Relaxed structures from a DFT study of one Fe atom on free-standing monolayer 1H-WS2 with two neighbouring S vacancies in the upper face

They can include metastable forms and reference structures, such as a clean host or a free molecule. Learned potentials proposed many of the starting structures, and made any amorphous part.

A slab (FeS52W27), relaxed in r2SCAN+rVV10:
80
Lattice="14.2655 8.2362 0 -14.2655 8.2362 0 0 0 17" pbc="T T F"
Fe -11.851 7.824 6.286
S 0.683 14.993 7.248
S -0.83 1.367 7.307
S 2.38 1.492 7.375
S -10.229 6.84 7.403
S 11.888 6.867 7.434
S -2.405 4.119 7.487
S 0.795 4.154 7.461
S -0.804 6.886 7.539
S 0.788 9.587 7.545
S 10.306 9.626 7.502
S -0.8 12.308 7.483
S 2.377 12.297 7.45
S 5.567 12.325 7.527
S -5.552 4.118 7.555
S 3.982 4.121 7.575
S 7.142 4.126 7.598
S -7.126 6.877 7.56
S -3.974 6.872 7.569
S 2.391 6.856 7.564
S 5.564 6.853 7.595
S 8.731 6.866 7.572
S -8.716 9.633 7.56
S -5.55 9.62 7.593
S -2.39 9.609 7.568
S 3.978 9.58 7.559
S 7.148 9.595 7.57
S -3.958 12.358 7.566
W -0.71 16.047 8.849
W 0.68 2.264 8.917
W -12.073 7.772 8.884
W 0.805 13.298 8.947
W -2.286 2.258 8.983
W 3.918 13.255 9.019
W -7.146 5.037 9.108
W -3.959 5.02 9.107
W -0.799 5.013 9.05
W 2.361 5.005 9.102
W -8.75 7.801 9.091
W -5.555 7.779 9.142
W -2.38 7.778 9.127
W 0.791 7.767 9.114
W 3.966 7.768 9.141
W 7.158 7.78 9.147
W 10.377 7.808 9.071
W -10.339 10.499 9.102
W -3.951 10.539 9.143
W -0.783 10.529 9.104
W 2.374 10.52 9.087
W 5.554 10.52 9.118
W 8.745 10.526 9.113
W -5.519 13.283 9.144
W -2.313 13.309 9.06
W 5.548 5.027 9.158
W -7.144 10.527 9.15
S 2.13 1.248 10.527
S -10.506 6.892 10.509
S -2.321 4.034 10.61
S 0.724 3.997 10.59
S 10.44 9.621 10.618
S -0.714 12.45 10.607
S 2.328 12.429 10.586
S 5.494 12.384 10.641
S -2.138 15.231 10.557
S -5.547 4.118 10.674
S 3.918 4.076 10.687
S -3.958 6.843 10.69
S -0.792 6.821 10.659
S 2.36 6.83 10.683
S -7.185 6.864 10.676
S 5.559 6.865 10.713
S 8.804 6.897 10.68
S -8.778 9.59 10.684
S -5.546 9.614 10.708
S -2.357 9.621 10.691
S 0.799 9.614 10.668
S 3.952 9.625 10.681
S 7.159 9.623 10.691
S -7.116 12.36 10.714
S -3.886 12.406 10.675

A slab (FeS52W27), relaxed in r2SCAN+rVV10:
80
Lattice="14.2655 8.2362 0 -14.2655 8.2362 0 0 0 17" pbc="T T F"
S -0.817 1.415 6.772
S 0.796 15.067 6.813
S 11.849 6.844 6.901
S 2.359 1.403 6.956
S -5.553 4.116 7.043
S -2.401 4.143 6.963
S 0.805 4.11 6.996
S -10.261 6.841 6.957
S -0.792 6.886 7.042
S 10.289 9.615 6.977
S -0.783 12.344 7.003
S 2.378 12.332 7.004
S 5.568 12.326 7.04
S 3.964 4.092 7.101
S 7.124 4.117 7.108
S 2.386 6.845 7.083
S 5.55 6.842 7.108
S -7.128 6.872 7.061
S -3.97 6.883 7.06
S 8.721 6.862 7.074
S -8.74 9.627 7.084
S -5.56 9.623 7.094
S -2.38 9.624 7.072
S 0.795 9.603 7.064
S 3.966 9.586 7.078
S 7.135 9.587 7.07
S -3.968 12.356 7.07
W 13.519 7.842 8.299
W -2.31 2.278 8.443
W -11.946 7.741 8.421
W 0.662 2.214 8.465
W 0.795 13.346 8.511
W -7.133 5.029 8.611
W -3.956 5.024 8.592
W -0.801 5.008 8.552
W 2.356 4.994 8.629
W 8.735 5.043 8.647
W -8.745 7.773 8.602
W -5.552 7.779 8.638
W -2.375 7.782 8.623
W 0.79 7.77 8.627
W 10.379 7.806 8.56
W -10.372 10.48 8.632
W -3.955 10.538 8.644
W -0.779 10.547 8.616
W 2.374 10.533 8.616
W 5.555 10.515 8.629
W 8.743 10.521 8.599
W -2.324 13.309 8.565
W 3.953 13.268 8.558
W 5.537 5.015 8.674
W 3.959 7.765 8.657
W 7.152 7.775 8.651
W -7.151 10.521 8.664
S -2.332 4.03 10.096
S 0.709 3.988 10.106
S -10.416 6.861 10.085
S -12.175 9.438 10.115
S 10.445 9.626 10.097
S 2.344 12.435 10.121
S -0.737 12.455 10.133
S -2.127 15.223 10.063
S -5.531 4.111 10.165
S 3.912 4.066 10.21
S -3.952 6.841 10.181
S -0.797 6.819 10.161
S 2.354 6.829 10.2
S -7.161 6.857 10.179
S 5.555 6.861 10.222
S 8.806 6.899 10.176
S -8.776 9.578 10.196
S -5.545 9.609 10.211
S -2.357 9.623 10.191
S 0.794 9.618 10.184
S 3.956 9.623 10.197
S 7.168 9.618 10.192
S -7.121 12.355 10.225
S -3.899 12.403 10.176
S 5.527 12.368 10.161
Fe 0.62 15.515 10.228

A slab (FeS52W27), relaxed in r2SCAN+rVV10:
80
Lattice="14.2655 8.2362 0 -14.2655 8.2362 0 0 0 17" pbc="T T F"
Fe -0.852 15.972 6.266
S -0.819 1.486 7.272
S 0.886 15.008 7.272
S -11.843 9.627 7.439
S -2.468 15.041 7.371
S -2.405 4.116 7.523
S 0.822 4.125 7.501
S -10.276 6.874 7.501
S 10.286 9.629 7.504
S -0.777 12.318 7.503
S 2.369 12.32 7.522
S -5.556 4.12 7.585
S 3.981 4.114 7.59
S -7.126 6.865 7.595
S -3.968 6.863 7.6
S -0.793 6.864 7.574
S 2.389 6.857 7.595
S 5.549 6.855 7.616
S 8.7 6.859 7.575
S -8.705 9.615 7.59
S -5.548 9.602 7.616
S -2.379 9.597 7.595
S 0.796 9.589 7.585
S 3.966 9.593 7.6
S 7.129 9.602 7.596
S -7.132 12.347 7.61
S -3.969 12.33 7.575
S 5.555 12.343 7.575
W -0.732 16.041 8.837
W 0.761 2.191 8.94
W -11.981 7.789 8.94
W -2.323 2.216 9
W 0.764 13.341 8.999
W -3.957 5.012 9.138
W -0.788 4.984 9.082
W 2.373 5.002 9.13
W -8.741 7.779 9.13
W 0.793 7.761 9.15
W 10.354 7.806 9.064
W -10.336 10.497 9.119
W -0.78 10.533 9.132
W 2.368 10.528 9.138
W 8.739 10.519 9.133
W -5.526 13.274 9.148
W -2.322 13.289 9.063
W 3.929 13.287 9.082
W -7.141 5.031 9.15
W 5.548 5.021 9.174
W -5.549 7.77 9.173
W -2.371 7.765 9.156
W 3.961 7.77 9.173
W 7.147 7.777 9.163
W -7.136 10.519 9.174
W -3.95 10.525 9.163
W 5.546 10.525 9.156
S -2.15 15.223 10.531
S -2.322 4 10.627
S 0.748 3.957 10.601
S -10.458 6.894 10.601
S -12.081 9.49 10.595
S 10.425 9.591 10.639
S -0.74 12.458 10.638
S 2.31 12.45 10.627
S -5.539 4.104 10.706
S 3.93 4.074 10.709
S -3.948 6.834 10.721
S -0.786 6.798 10.689
S 2.362 6.824 10.716
S -7.168 6.859 10.716
S 5.558 6.859 10.734
S 8.798 6.887 10.684
S -8.766 9.591 10.709
S -5.54 9.609 10.734
S -2.353 9.616 10.715
S 0.791 9.613 10.706
S 3.95 9.625 10.721
S 7.157 9.615 10.715
S -7.113 12.358 10.728
S -3.896 12.401 10.684
S 5.501 12.381 10.689

A slab (FeS52W27), relaxed in r2SCAN+rVV10:
80
Lattice="14.2655 8.2362 0 -14.2655 8.2362 0 0 0 17" pbc="T T F"
Fe -13.453 8.696 6.31
S -0.899 1.393 7.255
S 0.766 14.984 7.255
S 0.806 4.13 7.429
S -10.279 6.857 7.43
S -11.788 9.658 7.358
S -2.392 15.082 7.376
S -5.562 4.112 7.539
S -2.417 4.115 7.467
S 3.992 4.126 7.537
S -7.128 6.862 7.543
S -0.801 6.868 7.521
S 2.386 6.855 7.542
S 8.714 6.855 7.54
S -8.688 9.616 7.537
S 0.788 9.587 7.538
S 10.271 9.619 7.474
S -3.965 12.342 7.54
S -0.793 12.308 7.472
S 2.364 12.308 7.466
S 5.555 12.332 7.522
S -3.974 6.863 7.551
S 5.556 6.855 7.571
S -5.543 9.607 7.571
S -2.383 9.599 7.552
S 3.965 9.586 7.551
S 7.129 9.596 7.553
S -7.124 12.35 7.569
W -0.782 16.011 8.805
W 0.746 2.207 8.856
W -11.976 7.768 8.856
W -2.339 2.234 8.957
W -0.798 4.985 9.024
W 10.364 7.787 9.036
W -2.333 13.304 9.036
W 0.771 13.315 8.955
W 3.925 13.276 9.024
W -7.146 5.028 9.099
W -3.964 5.012 9.088
W 2.365 4.995 9.07
W 5.55 5.024 9.128
W -8.749 7.774 9.071
W -5.554 7.769 9.124
W -2.377 7.764 9.108
W 0.789 7.757 9.098
W 3.959 7.765 9.124
W 7.15 7.775 9.122
W -10.31 10.511 9.067
W -7.132 10.518 9.128
W -3.95 10.527 9.122
W -0.785 10.525 9.094
W 2.366 10.52 9.088
W 5.542 10.519 9.109
W 8.73 10.516 9.095
W -5.526 13.273 9.115
S 0.735 3.945 10.534
S -10.475 6.889 10.533
S -12.086 9.487 10.498
S -2.162 15.215 10.541
S -2.328 4.011 10.581
S -0.79 6.793 10.636
S 10.418 9.592 10.6
S -0.742 12.449 10.599
S 2.316 12.437 10.58
S 5.495 12.378 10.636
S -5.546 4.107 10.66
S 3.925 4.077 10.658
S -3.956 6.832 10.672
S 2.357 6.813 10.662
S -7.179 6.858 10.662
S 5.555 6.858 10.689
S 8.796 6.886 10.651
S -8.764 9.584 10.659
S -5.541 9.605 10.689
S -2.358 9.608 10.674
S 0.791 9.603 10.659
S 3.946 9.617 10.672
S 7.149 9.613 10.674
S -7.117 12.355 10.688
S -3.897 12.397 10.651

A slab (FeS52W27, net moment 2 μB), relaxed in r2SCAN+rVV10:
80
Lattice="14.2655 8.2362 0 -14.2655 8.2362 0 0 0 17" pbc="T T F"
Fe -13.207 8.657 6.622
S -0.942 1.426 6.732
S 2.569 1.854 6.684
S 0.667 14.782 6.77
S 0.779 4.274 7.006
S -2.446 15.037 6.986
S -2.438 4.152 7.077
S -10.34 6.837 7.085
S 10.259 9.621 7.094
S 2.368 12.249 7.14
S -5.576 4.119 7.177
S 7.137 4.125 7.248
S 4.019 4.211 7.193
S 8.7 6.849 7.203
S -7.153 6.865 7.189
S -3.993 6.883 7.205
S -0.82 6.919 7.184
S 2.386 6.898 7.216
S -8.694 9.626 7.169
S -5.557 9.617 7.239
S -2.403 9.606 7.237
S 0.775 9.586 7.231
S 3.962 9.576 7.235
S 7.123 9.588 7.213
S -3.974 12.335 7.218
S -0.809 12.26 7.162
S 5.553 12.311 7.173
S 5.557 6.869 7.255
W 0.702 2.33 8.333
W -0.784 16.012 8.309
W -2.305 2.258 8.529
W -12.079 7.497 8.546
W 3.932 2.3 8.65
W -0.818 5.017 8.649
W 0.808 13.28 8.626
W -7.159 5.026 8.745
W -3.977 5.019 8.723
W 2.349 5.024 8.711
W -8.794 7.777 8.699
W 10.37 7.797 8.66
W 8.734 10.523 8.731
W 3.934 13.243 8.684
W -2.329 13.301 8.696
W 5.553 5.042 8.812
W -5.579 7.772 8.778
W -2.402 7.772 8.782
W 0.777 7.764 8.782
W 3.962 7.769 8.813
W 7.156 7.78 8.797
W -7.155 10.517 8.789
W -3.968 10.528 8.805
W -0.803 10.507 8.791
W 2.366 10.498 8.781
W 5.548 10.512 8.779
W -5.527 13.277 8.791
S 2.096 1.211 9.934
S 0.711 3.942 10.141
S 12.159 7.026 10.13
S -2.327 3.998 10.192
S -10.469 6.848 10.221
S 10.464 9.616 10.199
S -5.548 4.11 10.299
S 3.895 4.058 10.293
S -3.985 6.822 10.328
S -0.813 6.787 10.301
S 2.349 6.807 10.338
S -7.219 6.866 10.297
S 8.824 6.904 10.31
S -8.832 9.588 10.279
S 7.173 9.623 10.336
S -3.894 12.408 10.326
S 2.332 12.417 10.267
S 5.507 12.37 10.301
S -0.735 12.451 10.274
S 5.565 6.866 10.378
S -5.574 9.598 10.357
S -2.387 9.601 10.365
S 0.78 9.592 10.358
S 3.96 9.614 10.362
S -7.122 12.348 10.364

A slab (FeS52W27), relaxed in r2SCAN+rVV10:
80
Lattice="14.2655 8.2362 0 -14.2655 8.2362 0 0 0 17" pbc="T T F"
Fe -13.192 8.659 6.621
S -0.927 1.429 6.733
S 2.584 1.856 6.686
S 0.682 14.784 6.771
S 0.795 4.277 7.008
S -2.43 15.04 6.987
S -2.422 4.155 7.079
S -10.324 6.84 7.085
S 10.274 9.624 7.095
S 2.384 12.252 7.141
S -5.561 4.121 7.178
S 4.035 4.213 7.194
S -7.138 6.868 7.191
S -3.977 6.886 7.206
S -0.805 6.922 7.185
S 2.401 6.901 7.217
S 8.715 6.851 7.204
S -8.678 9.629 7.171
S -5.541 9.619 7.24
S -2.387 9.609 7.238
S 0.79 9.589 7.232
S 3.977 9.579 7.236
S 7.138 9.591 7.214
S -3.958 12.338 7.219
S -0.794 12.262 7.163
S 5.569 12.314 7.174
S -7.113 12.364 7.249
S 5.573 6.872 7.256
W 0.718 2.333 8.334
W -0.768 16.015 8.31
W -2.29 2.26 8.531
W -12.063 7.502 8.547
W -0.803 5.02 8.65
W 0.824 13.284 8.627
W 3.948 2.303 8.651
W -7.144 5.028 8.746
W -3.961 5.022 8.724
W 2.365 5.027 8.713
W -8.779 7.78 8.7
W 10.385 7.8 8.662
W 8.749 10.526 8.732
W 3.949 13.246 8.684
W -2.314 13.303 8.698
W 5.568 5.045 8.813
W -5.563 7.775 8.78
W -2.387 7.774 8.783
W 0.793 7.767 8.783
W 3.977 7.771 8.814
W 7.171 7.783 8.798
W -7.14 10.52 8.79
W -3.952 10.531 8.806
W -0.787 10.51 8.792
W 2.381 10.501 8.782
W 5.563 10.515 8.78
W -5.511 13.28 8.793
S -12.154 9.451 9.936
S 0.727 3.945 10.142
S 12.174 7.028 10.131
S -2.311 4.001 10.193
S -10.454 6.851 10.222
S 10.479 9.618 10.2
S -5.532 4.112 10.3
S 3.911 4.061 10.294
S -3.97 6.825 10.329
S -0.798 6.789 10.302
S 2.364 6.809 10.339
S -7.203 6.869 10.298
S 8.839 6.906 10.311
S -8.816 9.591 10.28
S 7.189 9.626 10.338
S -3.878 12.411 10.327
S 2.348 12.42 10.267
S 5.522 12.373 10.302
S -0.719 12.455 10.275
S 5.58 6.868 10.379
S -5.559 9.6 10.358
S -2.371 9.604 10.366
S 0.796 9.595 10.359
S 3.975 9.617 10.363
S -7.107 12.35 10.365

A slab (FeS52W27), relaxed in r2SCAN+rVV10:
80
Lattice="14.2655 8.2362 0 -14.2655 8.2362 0 0 0 17" pbc="T T F"
S -0.811 1.389 6.814
S 0.825 15.054 6.772
S -2.407 15.072 6.901
S -2.389 4.126 7.005
S 0.802 4.162 6.958
S -10.296 6.875 6.997
S -0.799 6.891 7.041
S -11.863 9.573 6.958
S 0.796 9.602 7.044
S 10.306 9.618 7.004
S -0.787 12.335 6.977
S 2.395 12.317 6.964
S 5.576 12.34 7.043
S -5.543 4.12 7.064
S 3.975 4.086 7.085
S 5.562 6.842 7.095
S -7.137 6.877 7.084
S -3.973 6.875 7.079
S 2.395 6.86 7.062
S 8.724 6.854 7.07
S -8.732 9.619 7.102
S -5.558 9.618 7.109
S -2.387 9.618 7.071
S 3.983 9.589 7.061
S 7.152 9.595 7.073
S -7.13 12.344 7.109
S -3.955 12.354 7.074
W -0.708 16.019 8.297
W 0.739 2.253 8.422
W 0.826 13.329 8.443
W -2.302 2.248 8.512
W -12.01 7.699 8.466
W -7.133 5.032 8.628
W -3.949 5.022 8.616
W -0.791 5.022 8.559
W 2.367 5.009 8.603
W -8.755 7.776 8.63
W -2.373 7.786 8.63
W 0.797 7.777 8.611
W 3.969 7.771 8.639
W 7.156 7.774 8.645
W 10.372 7.802 8.566
W -10.367 10.483 8.633
W -0.775 10.544 8.6
W 2.381 10.531 8.592
W 5.559 10.521 8.623
W 8.752 10.521 8.617
W -5.522 13.276 8.648
W -2.308 13.318 8.561
W 3.945 13.271 8.553
W 5.544 5.015 8.664
W -5.553 7.778 8.658
W -7.146 10.52 8.675
W -3.949 10.539 8.651
S -2.317 4.045 10.122
S 0.742 4.018 10.086
S -10.45 6.852 10.107
S 12.128 7.016 10.063
S -12.172 9.441 10.116
S 10.425 9.603 10.134
S 2.332 12.434 10.096
S -0.699 12.465 10.097
Fe -0.51 1.008 10.228
S -5.531 4.111 10.185
S 3.914 4.08 10.197
S -3.946 6.847 10.197
S -0.783 6.835 10.162
S 2.365 6.839 10.18
S -7.167 6.856 10.201
S 5.557 6.862 10.211
S 8.799 6.891 10.177
S -8.781 9.587 10.211
S -5.538 9.613 10.224
S -2.344 9.631 10.193
S 0.803 9.624 10.166
S 3.957 9.625 10.182
S 7.162 9.616 10.191
S -7.118 12.361 10.226
S -3.88 12.41 10.177
S 5.515 12.369 10.162
